Relaxed structures: Cs2SrF4

In Cs2SrF4, every Sr atom was replaced by Mn, Cu or Ba. Each began in the structure of Cs2SrF4, and the atoms and the lattice relaxed within its symmetry.

Cs2SrF4 (I4/mmm), relaxed in PBEsol (Quantum ESPRESSO):
{"group": "I4/mmm", "cell": {"a": 4.713, "c": 14.732}, "sites": [["Cs", "4e", 0, 0, 0.3521], ["F", "4c", 0, 0.5, 0], ["F", "4e", 0, 0, 0.1618], ["Sr", "2a", 0, 0, 0]]}

Cs2SrF4 (I4/mmm), relaxed in vdW-DF-cx (VASP):
{"group": "I4/mmm", "cell": {"a": 4.737, "c": 14.916}, "sites": [["Cs", "4e", 0, 0, 0.3523], ["F", "4c", 0, 0.5, 0], ["F", "4e", 0, 0, 0.1614], ["Sr", "2a", 0, 0, 0]]}

Cs2SrF4 (I4/mmm), relaxed in r2SCAN+D4 (VASP):
{"group": "I4/mmm", "cell": {"a": 4.729, "c": 14.916}, "sites": [["Cs", "4e", 0, 0, 0.3521], ["F", "4c", 0, 0.5, 0], ["F", "4e", 0, 0, 0.161], ["Sr", "2a", 0, 0, 0]]}

Cs2SrF4 (I4/mmm), relaxed in mBEEF (VASP):
{"group": "I4/mmm", "cell": {"a": 4.785, "c": 15.153}, "sites": [["Cs", "4e", 0, 0, 0.3505], ["F", "4c", 0, 0.5, 0], ["F", "4e", 0, 0, 0.1602], ["Sr", "2a", 0, 0, 0]]}

Cs2SrF4 (I4/mmm), relaxed in vdW-DF (SIESTA):
{"group": "I4/mmm", "cell": {"a": 4.811, "c": 15.314}, "sites": [["Cs", "4e", 0, 0, 0.3507], ["F", "4c", 0, 0.5, 0], ["F", "4e", 0, 0, 0.1608], ["Sr", "2a", 0, 0, 0]]}

Cs2MnF4 (I4/mmm), spin-polarized, relaxed in r2SCAN (VASP):
{"group": "I4/mmm", "cell": {"a": 4.336, "c": 14.654}, "sites": [["Cs", "4e", 0, 0, 0.3516], ["F", "4c", 0, 0.5, 0], ["F", "4e", 0, 0, 0.1426], ["Mn", "2a", 0, 0, 0]]}

Cs2MnF4 (I4/mmm), spin-polarized, relaxed in PBEsol (Quantum ESPRESSO):
{"group": "I4/mmm", "cell": {"a": 4.319, "c": 14.455}, "sites": [["Cs", "4e", 0, 0, 0.353], ["F", "4c", 0, 0.5, 0], ["F", "4e", 0, 0, 0.1434], ["Mn", "2a", 0, 0, 0]]}

Cs2MnF4 (I4/mmm), spin-polarized, relaxed in vdW-DF (SIESTA):
{"group": "I4/mmm", "cell": {"a": 4.448, "c": 14.949}, "sites": [["Cs", "4e", 0, 0, 0.3519], ["F", "4c", 0, 0.5, 0], ["F", "4e", 0, 0, 0.1432], ["Mn", "2a", 0, 0, 0]]}

Cs2CuF4 (I4/mmm), spin-polarized, unstable to distortion according to a learned potential, relaxed in r2SCAN (VASP):
{"group": "I4/mmm", "cell": {"a": 4.321, "c": 14.145}, "sites": [["Cs", "4e", 0, 0, 0.3546], ["Cu", "2a", 0, 0, 0], ["F", "4c", 0, 0.5, 0], ["F", "4e", 0, 0, 0.134]]}

Cs2CuF4 (I4/mmm), spin-polarized, unstable to distortion according to a learned potential, relaxed in PBEsol (Quantum ESPRESSO):
{"group": "I4/mmm", "cell": {"a": 4.254, "c": 14.151}, "sites": [["Cs", "4e", 0, 0, 0.3548], ["Cu", "2a", 0, 0, 0], ["F", "4c", 0, 0.5, 0], ["F", "4e", 0, 0, 0.1363]]}

Cs2CuF4 (I4/mmm), spin-polarized, unstable to distortion according to a learned potential, relaxed in vdW-DF (SIESTA):
{"group": "I4/mmm", "cell": {"a": 4.421, "c": 14.599}, "sites": [["Cs", "4e", 0, 0, 0.3543], ["Cu", "2a", 0, 0, 0], ["F", "4c", 0, 0.5, 0], ["F", "4e", 0, 0, 0.1379]]}

Cs2BaF4 (I4/mmm), unstable to distortion according to a learned potential, relaxed in PBEsol (Quantum ESPRESSO):
{"group": "I4/mmm", "cell": {"a": 5.038, "c": 14.791}, "sites": [["Ba", "2a", 0, 0, 0], ["Cs", "4e", 0, 0, 0.3545], ["F", "4c", 0, 0.5, 0], ["F", "4e", 0, 0, 0.1715]]}

Cs2BaF4 (I4/mmm), unstable to distortion according to a learned potential, relaxed in vdW-DF-cx (VASP):
{"group": "I4/mmm", "cell": {"a": 5.015, "c": 15.003}, "sites": [["Ba", "2a", 0, 0, 0], ["Cs", "4e", 0, 0, 0.3542], ["F", "4c", 0, 0.5, 0], ["F", "4e", 0, 0, 0.1695]]}

Cs2BaF4 (I4/mmm), unstable to distortion according to a learned potential, relaxed in r2SCAN+D4 (VASP):
{"group": "I4/mmm", "cell": {"a": 5.02, "c": 14.98}, "sites": [["Ba", "2a", 0, 0, 0], ["Cs", "4e", 0, 0, 0.3547], ["F", "4c", 0, 0.5, 0], ["F", "4e", 0, 0, 0.1698]]}

Cs2BaF4 (I4/mmm), unstable to distortion according to a learned potential, relaxed in mBEEF (VASP):
{"group": "I4/mmm", "cell": {"a": 5.057, "c": 15.232}, "sites": [["Ba", "2a", 0, 0, 0], ["Cs", "4e", 0, 0, 0.3519], ["F", "4c", 0, 0.5, 0], ["F", "4e", 0, 0, 0.1684]]}

Cs2BaF4 (I4/mmm), unstable to distortion according to a learned potential, relaxed in vdW-DF (SIESTA):
{"group": "I4/mmm", "cell": {"a": 5.086, "c": 15.426}, "sites": [["Ba", "2a", 0, 0, 0], ["Cs", "4e", 0, 0, 0.3519], ["F", "4c", 0, 0.5, 0], ["F", "4e", 0, 0, 0.1693]]}

Cs2BaF4 (I4/mmm), held on the lattice of Cs2SrF4, relaxed in r2SCAN (VASP):
{"group": "I4/mmm", "cell": {"a": 4.739, "c": 14.948}, "sites": [["Ba", "2a", 0, 0, 0], ["Cs", "4e", 0, 0, 0.3527], ["F", "4c", 0, 0.5, 0], ["F", "4e", 0, 0, 0.1705]]}

Cs2BaF4 (I4/mmm), held on the lattice of Cs2SrF4, relaxed in PBEsol (Quantum ESPRESSO):
{"group": "I4/mmm", "cell": {"a": 4.713, "c": 14.732}, "sites": [["Ba", "2a", 0, 0, 0], ["Cs", "4e", 0, 0, 0.3527], ["F", "4c", 0, 0.5, 0], ["F", "4e", 0, 0, 0.1724]]}

Cs2BaF4 (I4/mmm), held on the lattice of Cs2SrF4, relaxed in vdW-DF (SIESTA):
{"group": "I4/mmm", "cell": {"a": 4.812, "c": 15.312}, "sites": [["Ba", "2a", 0, 0, 0], ["Cs", "4e", 0, 0, 0.3508], ["F", "4c", 0, 0.5, 0], ["F", "4e", 0, 0, 0.1703]]}
